Relaxed structures from a DFT study of Al in place of Hf paired with a vacancy of O at the 180° domain wall on (010) in polar orthorhombic (Pca21) HfO2

They can include metastable forms and reference structures, such as a clean host or a free molecule. Learned potentials proposed many of the starting structures, and made any amorphous part.

The defect with the wall at one place (AlHf55O111, charge +1), relaxed in r2SCAN+rVV10:
167
Lattice="5.0433 5.2312 0 -5.0433 5.2312 0 0.0001 0.0002 35.0619" pbc="T T T"
O -1.233 1.37 0.227
O -3.753 6.48 0.224
O 1.291 6.48 0.224
O -1.233 6.601 0.227
Hf 0.068 2.793 1.14
Hf -2.453 5.049 1.136
Hf 2.59 5.049 1.136
Hf 0.068 8.025 1.14
O -3.103 3.278 2.112
O 1.94 3.278 2.111
O -0.585 4.555 2.112
O -0.584 9.787 2.112
O -0.561 1.94 2.886
O -3.086 5.886 2.885
O 1.957 5.886 2.885
O -0.561 7.171 2.886
Hf 0.099 0.163 3.823
Hf 0.098 5.393 3.822
Hf -2.424 7.657 3.819
Hf 2.62 7.658 3.819
O -1.172 3.834 4.798
O -3.695 3.977 4.801
O 1.348 3.976 4.798
O -1.171 9.066 4.798
O -1.159 1.212 5.218
O -1.159 6.444 5.218
O -3.679 6.597 5.219
O 1.364 6.597 5.218
Hf 0.094 2.764 6.147
Hf -2.424 5.038 6.145
Hf 2.615 5.037 6.142
Hf 0.095 7.995 6.145
O -3.115 3.282 7.157
O 1.93 3.28 7.154
O -0.59 4.516 7.151
O -0.6 9.74 7.158
O -0.571 1.904 7.885
O -3.091 5.884 7.885
O 1.951 5.88 7.882
O -0.569 7.136 7.885
Hf 0.114 0.138 8.825
Hf 0.118 5.37 8.83
Hf -2.399 7.647 8.823
Hf 2.634 7.641 8.826
O -1.159 3.808 9.817
O -3.686 3.971 9.83
O 1.367 3.967 9.831
O -1.147 9.033 9.849
O -1.129 1.174 10.239
O -1.129 6.416 10.241
O -3.65 6.588 10.226
O 1.388 6.592 10.227
Hf 0.121 2.734 11.149
Hf -2.416 5.03 11.145
Hf 2.636 5.014 11.172
Hf 0.116 7.968 11.171
O -3.112 3.29 12.177
O 1.929 3.262 12.2
O -0.621 4.469 12.167
O -0.628 9.682 12.276
O -0.546 1.869 12.885
O -3.066 5.896 12.906
O 1.941 5.883 12.861
O -0.55 7.126 12.925
Hf 0.108 5.305 13.806
Hf 2.703 7.647 13.798
Hf -4.863 5.357 13.875
Hf -2.353 7.635 13.87
O 1.393 3.966 14.81
O -1.108 3.725 14.881
O -3.638 3.958 14.858
O 1.426 6.552 15.144
O -1.09 6.323 15.227
O -3.618 6.612 15.247
O -1.097 9.003 15.189
O 3.934 6.339 15.254
Hf 2.52 5.061 16.126
Hf 0.253 7.798 16.169
Hf 0.135 2.689 16.256
Hf -2.402 5.032 16.271
O -3.159 3.311 17.227
O 1.931 3.362 17.206
O -0.616 4.432 17.252
O 1.81 5.977 17.772
O -0.646 7.236 17.844
O -0.585 1.59 17.866
O -3.175 5.936 17.907
Hf 0.082 5.427 18.908
Hf 2.7 7.63 18.888
Hf -2.399 7.753 18.918
Al 0.393 0.505 19.134
O -1.196 3.836 19.832
O 1.334 4.102 19.84
O -3.8 4.233 19.856
O -1.211 9.068 19.858
O -1.061 1.225 20.238
O -1.139 6.473 20.223
O 1.402 6.71 20.183
O 1.4 1.524 20.264
Hf -2.436 5.114 21.234
Hf 2.666 5.106 21.211
Hf 0.105 8.112 21.192
Hf 0.09 2.861 21.273
O -3.079 3.335 22.137
O 1.938 3.356 22.175
O -0.585 4.613 22.163
O -0.583 9.826 22.195
O -0.6 1.989 22.944
O -3.135 5.961 22.922
O 1.924 5.965 22.905
O -0.599 7.223 22.904
Hf 0.059 0.224 23.926
Hf 0.067 5.469 23.899
Hf -2.452 7.719 23.902
Hf 2.578 7.712 23.902
O -3.76 3.905 24.811
O 1.285 3.909 24.817
O -1.236 4.031 24.814
O 3.806 4.026 24.831
O -1.216 1.295 25.275
O 1.316 1.409 25.273
O -1.207 6.527 25.264
O 1.313 6.639 25.267
Hf 0.016 2.838 26.209
Hf -2.501 5.09 26.207
Hf 2.534 5.087 26.213
Hf 0.017 8.065 26.216
O -1.859 3.315 27.154
O 3.186 3.314 27.16
O -4.375 4.603 27.153
O 0.665 4.602 27.157
O 0.658 1.979 27.932
O -1.856 5.932 27.929
O 3.183 5.93 27.935
O 0.662 7.208 27.933
Hf 0.003 0.204 28.895
Hf 0.003 5.435 28.898
Hf -2.519 7.698 28.894
Hf 2.527 7.699 28.893
O 1.266 3.879 29.837
O -1.254 4.015 29.838
O 3.79 4.014 29.838
O 1.266 9.111 29.836
O -1.254 1.397 30.268
O -3.775 6.493 30.267
O 1.269 6.495 30.268
O -1.255 6.628 30.267
Hf 0.004 2.81 31.216
Hf -2.518 5.073 31.212
Hf 2.526 5.073 31.212
Hf 0.005 8.041 31.215
O -1.861 3.298 32.171
O -4.379 4.578 32.173
O 0.664 4.578 32.172
O -1.861 8.529 32.171
O 0.667 1.962 32.95
O -1.852 5.906 32.949
O 3.191 5.906 32.949
O 0.666 7.194 32.95
Hf 0.02 0.188 33.9
Hf 0.02 5.419 33.899
Hf -2.501 7.673 33.896
Hf 2.542 7.673 33.896
O -1.204 3.869 34.831
O -3.727 3.984 34.835
O 1.316 3.984 34.834
O -1.203 9.1 34.831
